Relaxed point defects in Si11Ge2 (Pnma)

Each is one defect in a periodic cell, named by the atoms that it adds and removes. Nearby atoms may have rearranged, and its site needn't be the most stable one. Unless it was free, the lattice is the bulk crystal's, which may come from another functional.

One Si vacancy (Ge24Si131, charge +2), loosely relaxed in r2SCAN:
155
Lattice="0 -11.6124 0 -11.693 0 0 0 0 -23.7999" pbc="T T T"
Ge -0.642 -10.646 -23.481
Ge -0.63 -6.778 -23.479
Ge -0.654 -2.9 -23.488
Si -7.705 -2.898 -23.221
Si -7.71 -10.627 -23.132
Si -7.71 -6.791 -23.131
Si -8.986 -4.841 -22.815
Si -8.989 -0.972 -22.82
Si -8.877 -8.722 -22.284
Si -4.571 -8.713 -22.133
Si -4.545 -4.812 -22.148
Si -4.53 -0.986 -22.139
Si -5.821 -10.689 -21.742
Si -5.819 -6.74 -21.74
Si -5.864 -2.907 -21.724
Si -1.359 -10.636 -21.193
Si -1.379 -6.778 -21.201
Si -1.331 -2.903 -21.163
Si -2.649 -8.713 -20.736
Si -2.636 -4.828 -20.725
Si -2.624 -0.989 -20.719
Si -9.652 -4.806 -20.608
Si -9.656 -0.987 -20.61
Ge -11.049 -10.812 -19.923
Ge -11.088 -6.55 -19.894
Ge -10.995 -2.901 -19.913
Si -6.679 -10.625 -19.565
Si -8.09 -8.712 -19.595
Si -6.677 -6.794 -19.566
Si -6.638 -2.904 -19.491
Si -7.893 -4.845 -19.082
Si -7.893 -0.965 -19.085
Si -3.463 -8.712 -18.532
Si -3.485 -4.857 -18.536
Si -3.482 -0.954 -18.534
Si -4.805 -10.617 -18.149
Si -4.808 -6.81 -18.148
Si -4.76 -2.907 -18.134
Si -10.626 -10.655 -17.575
Si -10.63 -6.752 -17.563
Si -10.598 -2.897 -17.538
Si -9.31 -8.706 -17.432
Si -9.275 -4.832 -17.174
Si -9.274 -0.96 -17.177
Si -2.091 -8.709 -16.619
Si -2.095 -4.842 -16.63
Si -2.094 -0.965 -16.63
Si -0.831 -10.644 -16.226
Si -0.835 -6.772 -16.216
Si -0.828 -2.903 -16.227
Ge -5.129 -10.648 -15.744
Ge -5.129 -6.775 -15.742
Ge -5.127 -2.904 -15.736
Si -8.487 -8.707 -15.123
Si -3.875 -8.71 -15.108
Si -3.87 -4.839 -15.112
Si -3.868 -0.965 -15.111
Si -8.494 -4.847 -14.95
Si -8.495 -0.962 -14.951
Si -7.212 -10.628 -14.572
Si -7.209 -6.79 -14.564
Si -7.205 -2.901 -14.544
Si -0.052 -10.649 -13.99
Si -0.051 -6.777 -13.98
Si -0.064 -2.907 -13.982
Si -10.424 -8.71 -13.666
Si -10.447 -4.836 -13.59
Si -10.447 -0.971 -13.592
Si -3.18 -8.712 -12.896
Si -3.18 -4.844 -12.898
Si -3.178 -0.969 -12.899
Si -1.895 -10.643 -12.494
Si -1.897 -6.777 -12.492
Si -1.903 -2.905 -12.489
Ge -6.541 -10.638 -12.233
Ge -6.537 -6.788 -12.226
Ge -6.529 -2.908 -12.215
Ge -5.182 -8.711 -11.584
Ge -5.184 -4.848 -11.589
Ge -5.183 -0.956 -11.594
Si -9.801 -8.714 -11.366
Si -9.814 -4.844 -11.316
Si -9.812 -0.974 -11.319
Si -8.534 -10.645 -10.911
Si -8.533 -6.777 -10.909
Si -8.53 -2.905 -10.903
Si -1.259 -10.648 -10.225
Si -1.261 -6.78 -10.222
Si -1.266 -2.906 -10.219
Si -11.645 -8.71 -9.85
Si -11.657 -4.839 -9.829
Si -11.654 -0.969 -9.829
Si -4.506 -8.715 -9.258
Si -4.506 -4.85 -9.258
Si -4.508 -0.967 -9.261
Si -3.218 -2.906 -8.855
Si -3.203 -10.641 -8.848
Si -3.205 -6.783 -8.845
Si -7.848 -10.65 -8.689
Si -7.847 -6.78 -8.688
Si -7.843 -2.909 -8.684
Ge -6.585 -8.712 -8.059
Ge -6.583 -4.843 -8.056
Ge -6.583 -0.965 -8.056
Si -10.886 -8.712 -7.597
Si -10.894 -4.841 -7.587
Si -10.893 -0.97 -7.586
Si -9.633 -10.646 -7.176
Si -9.632 -6.776 -7.176
Si -9.633 -2.906 -7.179
Si -2.399 -10.635 -6.626
Si -2.397 -6.783 -6.624
Si -2.423 -2.901 -6.634
Si -1.105 -0.968 -6.25
Si -1.068 -8.708 -6.215
Si -1.105 -4.834 -6.249
Si -6.946 -8.706 -5.657
Si -6.949 -4.843 -5.652
Si -6.95 -0.958 -5.652
Si -8.26 -10.633 -5.254
Si -8.26 -6.78 -5.254
Si -8.251 -2.901 -5.267
Si -3.772 -10.639 -4.711
Si -3.771 -6.781 -4.709
Si -3.787 -2.903 -4.703
Si -5.043 -8.709 -4.311
Si -5.045 -4.851 -4.304
Si -5.046 -0.956 -4.305
Ge -0.713 -4.838 -3.855
Ge -0.714 -0.963 -3.856
Ge -0.679 -8.707 -3.777
Si -1.968 -10.644 -3.219
Si -1.965 -6.777 -3.217
Si -1.966 -2.904 -3.23
Si -9.035 -10.638 -3.02
Si -9.036 -6.779 -3.02
Si -9.036 -2.902 -3.048
Si -10.33 -4.84 -2.643
Si -10.333 -0.969 -2.644
Si -10.29 -8.712 -2.494
Si -5.786 -8.707 -2.06
Si -5.789 -4.852 -2.05
Si -5.791 -0.949 -2.05
Si -7.08 -2.904 -1.681
Si -7.106 -10.621 -1.633
Si -7.107 -6.798 -1.632
Si -2.639 -10.635 -1.007
Si -2.635 -6.781 -1.006
Si -2.64 -2.901 -1.02
Si -3.924 -8.71 -0.591
Si -3.911 -4.839 -0.601
Si -3.914 -0.973 -0.598
Ge -10.995 -4.826 -0.32
Ge -10.996 -0.964 -0.321
Ge -10.887 -8.708 -0.058

One Si vacancy (Ge24Si131, charge -2), relaxed in r2SCAN:
155
Lattice="0 -11.6124 0 -11.693 0 0 0 0 -23.7999" pbc="T T T"
Ge -0.629 -10.631 -23.42
Ge -0.634 -6.785 -23.419
Ge -0.657 -2.904 -23.449
Si -7.695 -10.631 -23.186
Si -7.694 -6.78 -23.189
Si -7.701 -2.899 -23.193
Si -8.976 -4.836 -22.777
Si -8.976 -0.959 -22.779
Si -8.825 -8.703 -22.399
Si -4.553 -8.708 -22.107
Si -4.529 -4.836 -22.105
Si -4.528 -0.965 -22.105
Si -5.842 -10.668 -21.731
Si -5.843 -6.749 -21.734
Si -5.842 -2.902 -21.714
Si -1.225 -10.611 -21.082
Si -1.236 -6.787 -21.083
Si -1.349 -2.897 -21.113
Si -2.592 -8.702 -20.746
Si -2.598 -4.864 -20.723
Si -2.587 -0.928 -20.721
Si -9.733 -4.845 -20.581
Si -9.728 -0.947 -20.581
Ge -10.73 -10.468 -19.974
Ge -10.738 -6.946 -20.003
Ge -10.953 -2.896 -19.973
Si -8.596 -8.716 -19.859
Si -6.851 -10.522 -19.601
Si -6.864 -6.898 -19.612
Si -6.67 -2.902 -19.492
Si -7.921 -4.849 -19.118
Si -7.917 -0.954 -19.114
Si -3.502 -8.714 -18.567
Si -3.543 -4.885 -18.564
Si -3.531 -0.926 -18.56
Si -4.907 -10.591 -18.213
Si -4.917 -6.841 -18.215
Si -4.778 -2.904 -18.162
Si -10.62 -10.664 -17.571
Si -10.623 -6.767 -17.591
Si -10.602 -2.907 -17.578
Si -9.322 -8.715 -17.352
Si -9.298 -4.852 -17.194
Si -9.294 -0.968 -17.188
Si -2.112 -8.708 -16.656
Si -2.131 -4.86 -16.662
Si -2.127 -0.949 -16.656
Si -0.839 -10.647 -16.258
Si -0.834 -6.773 -16.266
Si -0.856 -2.906 -16.287
Ge -5.165 -10.641 -15.784
Ge -5.168 -6.784 -15.784
Ge -5.146 -2.904 -15.758
Si -8.51 -8.706 -15.089
Si -3.895 -8.71 -15.144
Si -3.9 -4.851 -15.142
Si -3.898 -0.96 -15.138
Si -8.502 -4.836 -14.976
Si -8.501 -0.968 -14.972
Si -7.229 -10.629 -14.565
Si -7.23 -6.788 -14.563
Si -7.214 -2.904 -14.543
Si -0.073 -10.639 -14.015
Si -0.072 -6.779 -14.02
Si -0.086 -2.905 -14.03
Si -10.438 -8.709 -13.659
Si -10.463 -4.839 -13.622
Si -10.464 -0.97 -13.621
Si -3.194 -8.708 -12.927
Si -3.195 -4.847 -12.926
Si -3.193 -0.958 -12.923
Si -1.905 -10.64 -12.51
Si -1.904 -6.779 -12.513
Si -1.917 -2.904 -12.521
Ge -6.544 -10.638 -12.236
Ge -6.543 -6.78 -12.234
Ge -6.531 -2.904 -12.219
Ge -5.186 -8.709 -11.598
Ge -5.185 -4.847 -11.596
Ge -5.186 -0.958 -11.597
Si -9.821 -8.71 -11.364
Si -9.825 -4.837 -11.343
Si -9.825 -0.971 -11.343
Si -8.544 -10.646 -10.921
Si -8.545 -6.777 -10.921
Si -8.54 -2.905 -10.914
Si -1.273 -10.643 -10.234
Si -1.272 -6.776 -10.237
Si -1.275 -2.904 -10.244
Si -11.654 -8.711 -9.846
Si -11.659 -4.839 -9.841
Si -11.66 -0.97 -9.84
Si -4.508 -8.71 -9.267
Si -4.506 -4.847 -9.264
Si -4.506 -0.962 -9.264
Si -3.215 -2.906 -8.857
Si -3.206 -10.64 -8.84
Si -3.204 -6.783 -8.84
Si -7.851 -10.646 -8.7
Si -7.85 -6.774 -8.701
Si -7.847 -2.904 -8.693
Ge -6.588 -8.71 -8.065
Ge -6.585 -4.842 -8.06
Ge -6.585 -0.965 -8.059
Si -10.893 -8.711 -7.594
Si -10.898 -4.839 -7.593
Si -10.898 -0.971 -7.592
Si -9.629 -10.648 -7.18
Si -9.628 -6.777 -7.181
Si -9.628 -2.906 -7.177
Si -2.393 -10.634 -6.617
Si -2.391 -6.782 -6.617
Si -2.407 -2.902 -6.638
Si -1.062 -8.709 -6.195
Si -1.095 -4.837 -6.234
Si -1.096 -0.967 -6.234
Si -6.947 -8.709 -5.658
Si -6.949 -4.845 -5.652
Si -6.95 -0.96 -5.652
Si -8.267 -6.78 -5.251
Si -8.255 -2.902 -5.254
Si -8.268 -10.636 -5.25
Si -3.763 -10.643 -4.7
Si -3.763 -6.78 -4.701
Si -3.773 -2.905 -4.716
Si -5.04 -8.711 -4.31
Si -5.038 -4.843 -4.308
Si -5.039 -0.965 -4.308
Ge -0.681 -8.709 -3.758
Ge -0.71 -4.839 -3.832
Ge -0.709 -0.965 -3.832
Si -1.97 -10.644 -3.187
Si -1.97 -6.775 -3.187
Si -1.974 -2.902 -3.211
Si -9.037 -10.641 -3.014
Si -9.037 -6.779 -3.015
Si -9.035 -2.904 -3.027
Si -10.332 -4.839 -2.608
Si -10.331 -0.968 -2.607
Si -10.294 -8.708 -2.471
Si -5.78 -8.708 -2.064
Si -5.773 -4.842 -2.056
Si -5.772 -0.961 -2.054
Si -7.083 -10.641 -1.659
Si -7.084 -6.773 -1.661
Si -7.074 -2.901 -1.664
Si -2.626 -10.636 -0.962
Si -2.628 -6.782 -0.964
Si -2.642 -2.904 -0.991
Si -3.927 -8.708 -0.578
Si -3.915 -4.84 -0.576
Si -3.913 -0.965 -0.576
Ge -10.993 -4.841 -0.274
Ge -10.995 -0.965 -0.274
Ge -10.873 -8.706 -0.041

One Si vacancy (Ge24Si131, charge -4), loosely relaxed in r2SCAN:
155
Lattice="0 -11.6124 0 -11.693 0 0 0 0 -23.7999" pbc="T T T"
Ge -0.612 -6.905 -23.527
Ge -0.621 -2.782 -23.532
Si -7.757 -10.643 -23.215
Si -7.791 -6.793 -23.226
Si -7.804 -2.873 -23.227
Si -9.095 -8.732 -22.874
Si -9.112 -0.929 -22.882
Si -9.047 -4.836 -22.845
Si -4.601 -8.692 -22.144
Si -4.611 -4.837 -22.136
Si -4.608 -0.985 -22.148
Si -5.89 -10.643 -21.765
Ge -1.305 -10.644 -21.837
Si -5.92 -6.774 -21.773
Si -5.929 -2.9 -21.771
Si -1.363 -6.794 -21.217
Si -1.368 -2.883 -21.217
Si -2.609 -8.768 -20.854
Si -2.618 -0.909 -20.86
Si -2.623 -4.835 -20.803
Si -9.715 -8.755 -20.624
Si -9.714 -4.833 -20.617
Si -9.715 -0.915 -20.628
Ge -11.092 -10.643 -20.032
Ge -10.961 -6.792 -20.013
Ge -10.966 -2.877 -20.015
Si -6.643 -10.642 -19.52
Si -6.643 -6.773 -19.52
Si -6.642 -2.898 -19.516
Si -7.914 -8.705 -19.129
Si -7.907 -4.834 -19.119
Si -7.914 -0.965 -19.13
Si -3.401 -8.724 -18.623
Si -3.42 -4.839 -18.584
Si -3.398 -0.953 -18.623
Si -4.726 -10.644 -18.193
Si -4.72 -6.787 -18.2
Si -4.714 -2.89 -18.201
Si -10.561 -10.644 -17.631
Si -10.575 -6.78 -17.605
Si -10.578 -2.897 -17.607
Si -9.266 -8.715 -17.2
Si -9.278 -4.839 -17.204
Si -9.268 -0.963 -17.202
Si -2.049 -8.714 -16.68
Si -2.05 -4.837 -16.662
Si -2.047 -0.955 -16.678
Si -0.76 -10.642 -16.264
Si -0.781 -6.777 -16.257
Si -0.782 -2.897 -16.258
Ge -5.095 -10.644 -15.789
Ge -5.094 -6.775 -15.791
Ge -5.093 -2.898 -15.793
Si -3.828 -8.71 -15.156
Si -3.828 -0.963 -15.155
Si -3.837 -4.836 -15.15
Si -8.465 -8.703 -14.986
Si -8.465 -4.837 -14.987
Si -8.465 -0.971 -14.987
Si -7.17 -10.645 -14.569
Si -7.165 -6.774 -14.563
Si -7.163 -2.903 -14.564
Si -0.032 -10.644 -14.009
Si -0.029 -6.776 -14.007
Si -0.03 -2.9 -14.009
Si -10.413 -8.712 -13.606
Si -10.415 -4.838 -13.609
Si -10.412 -0.967 -13.606
Si -3.153 -8.709 -12.931
Si -3.154 -4.837 -12.928
Si -3.153 -0.965 -12.93
Si -1.869 -10.644 -12.502
Si -1.871 -6.775 -12.507
Si -1.87 -2.902 -12.507
Ge -6.508 -10.646 -12.235
Ge -6.507 -6.774 -12.229
Ge -6.505 -2.909 -12.231
Ge -5.15 -8.711 -11.601
Ge -5.149 -4.842 -11.596
Ge -5.151 -0.969 -11.601
Si -9.794 -8.711 -11.326
Si -9.794 -4.839 -11.329
Si -9.794 -0.971 -11.326
Si -8.509 -10.649 -10.911
Si -8.51 -6.776 -10.907
Si -8.507 -2.907 -10.909
Si -1.255 -10.646 -10.219
Si -1.249 -6.776 -10.228
Si -1.25 -2.904 -10.228
Si -11.635 -8.713 -9.822
Si -11.634 -4.84 -9.825
Si -11.635 -0.969 -9.822
Si -4.49 -8.715 -9.265
Si -4.485 -4.842 -9.264
Si -4.487 -0.967 -9.267
Si -3.192 -10.648 -8.819
Si -3.192 -6.782 -8.841
Si -3.192 -2.905 -8.841
Si -7.83 -10.649 -8.69
Si -7.832 -6.777 -8.688
Si -7.832 -2.908 -8.687
Ge -6.568 -8.712 -8.055
Ge -6.565 -4.841 -8.055
Ge -6.566 -0.972 -8.056
Si -10.896 -8.715 -7.568
Si -10.892 -4.842 -7.572
Si -10.897 -0.971 -7.569
Si -9.617 -10.651 -7.176
Si -9.617 -6.78 -7.17
Si -9.617 -2.907 -7.17
Si -2.408 -10.647 -6.586
Si -2.401 -6.784 -6.616
Si -2.402 -2.899 -6.617
Si -1.091 -8.718 -6.196
Si -1.1 -4.842 -6.22
Si -1.094 -0.965 -6.198
Si -6.939 -8.713 -5.65
Si -6.944 -4.838 -5.652
Si -6.937 -0.968 -5.652
Si -8.252 -10.647 -5.253
Si -8.253 -6.775 -5.245
Si -8.255 -2.903 -5.243
Si -3.778 -6.784 -4.7
Si -3.777 -2.904 -4.7
Si -3.743 -10.649 -4.631
Si -5.043 -8.72 -4.296
Si -5.043 -4.842 -4.304
Si -5.042 -0.966 -4.296
Ge -0.719 -8.738 -3.784
Ge -0.739 -4.842 -3.815
Ge -0.714 -0.948 -3.788
Si -1.989 -6.79 -3.187
Si -1.988 -2.893 -3.188
Si -9.069 -10.651 -3.046
Si -1.987 -10.653 -3.045
Si -9.076 -6.798 -3.035
Si -9.078 -2.89 -3.027
Si -10.343 -8.724 -2.554
Si -10.346 -4.846 -2.62
Si -10.35 -0.958 -2.535
Si -5.798 -8.716 -2.054
Si -5.809 -4.844 -2.059
Si -5.801 -0.97 -2.056
Si -7.113 -10.646 -1.687
Si -7.113 -6.781 -1.685
Si -7.114 -2.905 -1.683
Si -2.676 -6.806 -0.964
Si -2.68 -2.89 -0.967
Si -2.466 -10.661 -0.718
Si -3.925 -8.778 -0.604
Si -3.943 -4.846 -0.597
Si -3.931 -0.918 -0.606
Ge -11.201 -9.136 -0.26
Ge -11.087 -4.845 -0.303
Ge -11.247 -0.517 -0.255

One Si vacancy (Ge24Si131, charge +1, atomic moments summing to 0.4 μB), loosely relaxed in r2SCAN:
155
Lattice="0 -11.6124 0 -11.693 0 0 0 0 -23.7999" pbc="T T T"
Ge -0.639 -10.639 -23.476
Ge -0.635 -6.779 -23.466
Ge -0.652 -2.902 -23.485
Si -7.708 -2.901 -23.219
Si -7.706 -10.623 -23.136
Si -7.709 -6.797 -23.131
Si -8.985 -4.843 -22.813
Si -8.985 -0.967 -22.826
Si -8.869 -8.722 -22.289
Si -4.572 -8.709 -22.13
Si -4.545 -4.805 -22.141
Si -4.535 -0.987 -22.135
Si -5.819 -10.686 -21.743
Si -5.819 -6.732 -21.743
Si -5.87 -2.902 -21.725
Si -1.362 -10.63 -21.188
Si -1.375 -6.762 -21.182
Si -1.331 -2.895 -21.157
Si -2.649 -8.702 -20.74
Si -2.642 -4.818 -20.73
Si -2.628 -0.981 -20.723
Si -9.658 -4.802 -20.608
Si -9.646 -0.973 -20.616
Ge -11.053 -10.819 -19.919
Ge -11.066 -6.586 -19.909
Ge -10.984 -2.892 -19.925
Si -6.682 -10.617 -19.565
Si -8.104 -8.713 -19.616
Si -6.686 -6.798 -19.57
Si -6.641 -2.905 -19.49
Si -7.898 -4.845 -19.09
Si -7.891 -0.961 -19.087
Si -3.464 -8.709 -18.535
Si -3.487 -4.854 -18.539
Si -3.483 -0.952 -18.535
Si -4.807 -10.615 -18.152
Si -4.814 -6.807 -18.154
Si -4.762 -2.905 -18.133
Si -10.627 -10.658 -17.573
Si -10.629 -6.758 -17.575
Si -10.597 -2.901 -17.548
Si -9.31 -8.709 -17.44
Si -9.279 -4.841 -17.179
Si -9.275 -0.965 -17.18
Si -2.09 -8.705 -16.625
Si -2.093 -4.843 -16.635
Si -2.094 -0.963 -16.631
Si -0.834 -10.644 -16.225
Si -0.829 -6.773 -16.22
Si -0.826 -2.903 -16.232
Ge -5.13 -10.647 -15.747
Ge -5.131 -6.774 -15.748
Ge -5.13 -2.904 -15.737
Si -8.487 -8.709 -15.126
Si -3.874 -8.709 -15.115
Si -3.869 -4.84 -15.117
Si -3.87 -0.967 -15.114
Si -8.495 -4.842 -14.955
Si -8.494 -0.96 -14.954
Si -7.211 -10.628 -14.571
Si -7.212 -6.789 -14.571
Si -7.207 -2.903 -14.541
Si -0.051 -10.645 -13.992
Si -0.05 -6.778 -13.987
Si -0.063 -2.905 -13.986
Si -10.419 -8.712 -13.666
Si -10.448 -4.839 -13.593
Si -10.448 -0.971 -13.595
Si -3.178 -8.709 -12.902
Si -3.179 -4.842 -12.902
Si -3.178 -0.965 -12.901
Si -1.895 -10.643 -12.497
Si -1.895 -6.778 -12.495
Si -1.903 -2.905 -12.493
Ge -6.538 -10.635 -12.23
Ge -6.539 -6.786 -12.231
Ge -6.527 -2.903 -12.211
Ge -5.18 -8.71 -11.59
Ge -5.185 -4.849 -11.594
Ge -5.183 -0.957 -11.593
Si -9.799 -8.711 -11.363
Si -9.811 -4.84 -11.319
Si -9.811 -0.97 -11.32
Si -8.533 -10.646 -10.911
Si -8.532 -6.779 -10.911
Si -8.531 -2.906 -10.903
Si -1.259 -10.644 -10.225
Si -1.26 -6.778 -10.224
Si -1.264 -2.905 -10.221
Si -11.644 -8.712 -9.851
Si -11.654 -4.841 -9.829
Si -11.654 -0.97 -9.83
Si -4.506 -8.711 -9.259
Si -4.505 -4.848 -9.26
Si -4.505 -0.963 -9.258
Si -3.217 -2.907 -8.856
Si -3.204 -10.641 -8.847
Si -3.204 -6.784 -8.846
Si -7.848 -10.647 -8.687
Si -7.846 -6.777 -8.687
Si -7.842 -2.905 -8.683
Ge -6.586 -8.711 -8.06
Ge -6.583 -4.843 -8.057
Ge -6.583 -0.965 -8.057
Si -10.888 -8.712 -7.595
Si -10.895 -4.842 -7.585
Si -10.896 -0.971 -7.586
Si -9.633 -10.648 -7.173
Si -9.632 -6.779 -7.175
Si -9.633 -2.907 -7.177
Si -2.399 -10.635 -6.623
Si -2.398 -6.784 -6.622
Si -2.422 -2.905 -6.633
Si -1.067 -8.71 -6.21
Si -1.104 -4.838 -6.244
Si -1.105 -0.97 -6.246
Si -6.947 -8.71 -5.655
Si -6.951 -4.846 -5.65
Si -6.951 -0.961 -5.65
Si -8.263 -6.784 -5.251
Si -8.254 -2.903 -5.263
Si -8.263 -10.636 -5.25
Si -3.772 -10.643 -4.708
Si -3.77 -6.784 -4.707
Si -3.786 -2.908 -4.703
Si -5.045 -8.712 -4.31
Si -5.047 -4.854 -4.304
Si -5.047 -0.96 -4.305
Ge -0.678 -8.71 -3.769
Ge -0.713 -4.841 -3.848
Ge -0.714 -0.966 -3.85
Si -1.969 -10.644 -3.214
Si -1.967 -6.778 -3.211
Si -1.968 -2.905 -3.226
Si -9.035 -10.64 -3.012
Si -9.034 -6.783 -3.013
Si -9.037 -2.906 -3.041
Si -10.331 -4.842 -2.636
Si -10.332 -0.968 -2.64
Si -10.29 -8.71 -2.485
Si -5.785 -8.709 -2.059
Si -5.789 -4.856 -2.048
Si -5.788 -0.953 -2.05
Si -7.077 -2.904 -1.681
Si -7.1 -10.624 -1.634
Si -7.104 -6.797 -1.631
Si -2.64 -10.638 -0.999
Si -2.636 -6.784 -0.996
Si -2.641 -2.905 -1.013
Si -3.925 -8.709 -0.59
Si -3.913 -4.838 -0.599
Si -3.913 -0.972 -0.596
Ge -10.996 -4.837 -0.31
Ge -10.998 -0.967 -0.314
Ge -10.884 -8.709 -0.041

One Si vacancy (Ge24Si131, charge -1, atomic moments summing to 0.5 μB), loosely relaxed in r2SCAN:
155
Lattice="0 -11.6124 0 -11.693 0 0 0 0 -23.7999" pbc="T T T"
Ge -0.652 -2.906 -23.465
Ge -0.634 -10.638 -23.429
Ge -0.636 -6.785 -23.422
Si -7.687 -10.639 -23.181
Si -7.69 -6.785 -23.173
Si -7.709 -2.904 -23.2
Si -8.981 -4.845 -22.788
Si -8.98 -0.96 -22.796
Si -8.797 -8.719 -22.341
Si -4.561 -8.708 -22.126
Si -4.529 -4.82 -22.12
Si -4.533 -0.982 -22.12
Si -5.827 -10.677 -21.747
Si -5.824 -6.738 -21.748
Si -5.857 -2.904 -21.724
Si -1.312 -10.633 -21.119
Si -1.295 -6.778 -21.105
Si -1.343 -2.901 -21.132
Si -2.625 -8.702 -20.753
Si -2.615 -4.846 -20.722
Si -2.617 -0.961 -20.723
Si -9.724 -4.876 -20.594
Si -9.72 -0.925 -20.599
Ge -10.887 -10.519 -19.972
Ge -10.848 -6.938 -19.979
Ge -10.956 -2.902 -19.973
Si -8.338 -8.691 -19.767
Si -6.772 -10.562 -19.595
Si -6.771 -6.833 -19.598
Si -6.675 -2.896 -19.502
Si -7.928 -4.843 -19.116
Si -7.924 -0.944 -19.117
Si -3.487 -8.71 -18.559
Si -3.529 -4.866 -18.554
Si -3.527 -0.938 -18.553
Si -4.868 -10.595 -18.186
Si -4.87 -6.824 -18.188
Si -4.79 -2.903 -18.153
Si -10.637 -10.646 -17.587
Si -10.641 -6.756 -17.593
Si -10.606 -2.898 -17.583
Si -9.326 -8.7 -17.392
Si -9.302 -4.844 -17.194
Si -9.301 -0.954 -17.197
Si -2.123 -4.848 -16.653
Si -2.124 -0.952 -16.652
Si -2.113 -8.705 -16.644
Si -0.849 -2.901 -16.275
Si -0.845 -10.642 -16.249
Si -0.842 -6.772 -16.249
Ge -5.16 -10.642 -15.769
Ge -5.159 -6.775 -15.769
Ge -5.15 -2.902 -15.752
Si -8.501 -8.705 -15.11
Si -3.897 -8.708 -15.134
Si -3.895 -4.842 -15.132
Si -3.895 -0.961 -15.132
Si -8.511 -4.836 -14.973
Si -8.511 -0.962 -14.974
Si -7.231 -10.63 -14.567
Si -7.23 -6.783 -14.568
Si -7.222 -2.901 -14.546
Si -0.075 -10.639 -14.01
Si -0.075 -6.779 -14.009
Si -0.086 -2.902 -14.019
Si -10.436 -8.71 -13.669
Si -10.468 -4.838 -13.615
Si -10.468 -0.968 -13.616
Si -3.196 -8.707 -12.919
Si -3.195 -4.843 -12.917
Si -3.196 -0.959 -12.918
Si -1.909 -10.64 -12.506
Si -1.909 -6.778 -12.505
Si -1.919 -2.902 -12.513
Ge -6.547 -10.637 -12.235
Ge -6.548 -6.78 -12.236
Ge -6.538 -2.901 -12.219
Ge -5.191 -8.708 -11.598
Ge -5.193 -4.847 -11.599
Ge -5.192 -0.958 -11.597
Si -9.817 -8.71 -11.369
Si -9.827 -4.837 -11.339
Si -9.827 -0.971 -11.339
Si -8.546 -10.647 -10.922
Si -8.546 -6.776 -10.921
Si -8.543 -2.905 -10.91
Si -1.274 -10.642 -10.232
Si -1.273 -6.776 -10.232
Si -1.277 -2.904 -10.237
Si -11.654 -8.71 -9.851
Si -11.661 -4.839 -9.838
Si -11.662 -0.969 -9.839
Si -4.512 -8.71 -9.267
Si -4.51 -4.848 -9.265
Si -4.51 -0.961 -9.264
Si -3.221 -2.906 -8.859
Si -3.209 -10.639 -8.841
Si -3.208 -6.785 -8.842
Si -7.854 -10.647 -8.7
Si -7.853 -6.777 -8.699
Si -7.847 -2.905 -8.691
Ge -6.591 -8.712 -8.067
Ge -6.588 -4.845 -8.061
Ge -6.588 -0.964 -8.061
Si -10.891 -8.712 -7.598
Si -10.897 -4.84 -7.592
Si -10.898 -0.972 -7.593
Si -9.631 -10.649 -7.18
Si -9.63 -6.778 -7.179
Si -9.629 -2.907 -7.176
Si -2.392 -10.634 -6.619
Si -2.391 -6.784 -6.619
Si -2.414 -2.904 -6.64
Si -1.058 -8.709 -6.196
Si -1.097 -4.837 -6.24
Si -1.098 -0.97 -6.241
Si -6.945 -8.71 -5.661
Si -6.95 -4.848 -5.653
Si -6.95 -0.96 -5.653
Si -8.266 -10.634 -5.251
Si -8.252 -2.904 -5.257
Si -8.266 -6.785 -5.25
Si -3.762 -10.644 -4.704
Si -3.761 -6.781 -4.703
Si -3.776 -2.907 -4.713
Si -5.037 -8.711 -4.316
Si -5.04 -4.848 -4.307
Si -5.04 -0.965 -4.309
Ge -0.672 -8.71 -3.751
Ge -0.707 -4.84 -3.84
Ge -0.707 -0.966 -3.842
Si -1.966 -10.645 -3.197
Si -1.964 -6.776 -3.195
Si -1.968 -2.904 -3.219
Si -9.032 -10.642 -3.013
Si -9.033 -6.783 -3.011
Si -9.034 -2.907 -3.032
Si -10.329 -4.842 -2.615
Si -10.329 -0.969 -2.618
Si -10.285 -8.711 -2.452
Si -5.775 -8.71 -2.07
Si -5.774 -4.847 -2.052
Si -5.771 -0.963 -2.054
Si -7.079 -10.637 -1.66
Si -7.083 -6.783 -1.654
Si -7.074 -2.903 -1.668
Si -2.624 -10.637 -0.975
Si -2.624 -6.785 -0.973
Si -2.636 -2.905 -1.002
Si -3.922 -8.709 -0.59
Si -3.907 -4.839 -0.586
Si -3.907 -0.968 -0.585
Ge -10.995 -4.847 -0.285
Ge -10.996 -0.966 -0.288
Ge -10.866 -8.71 0
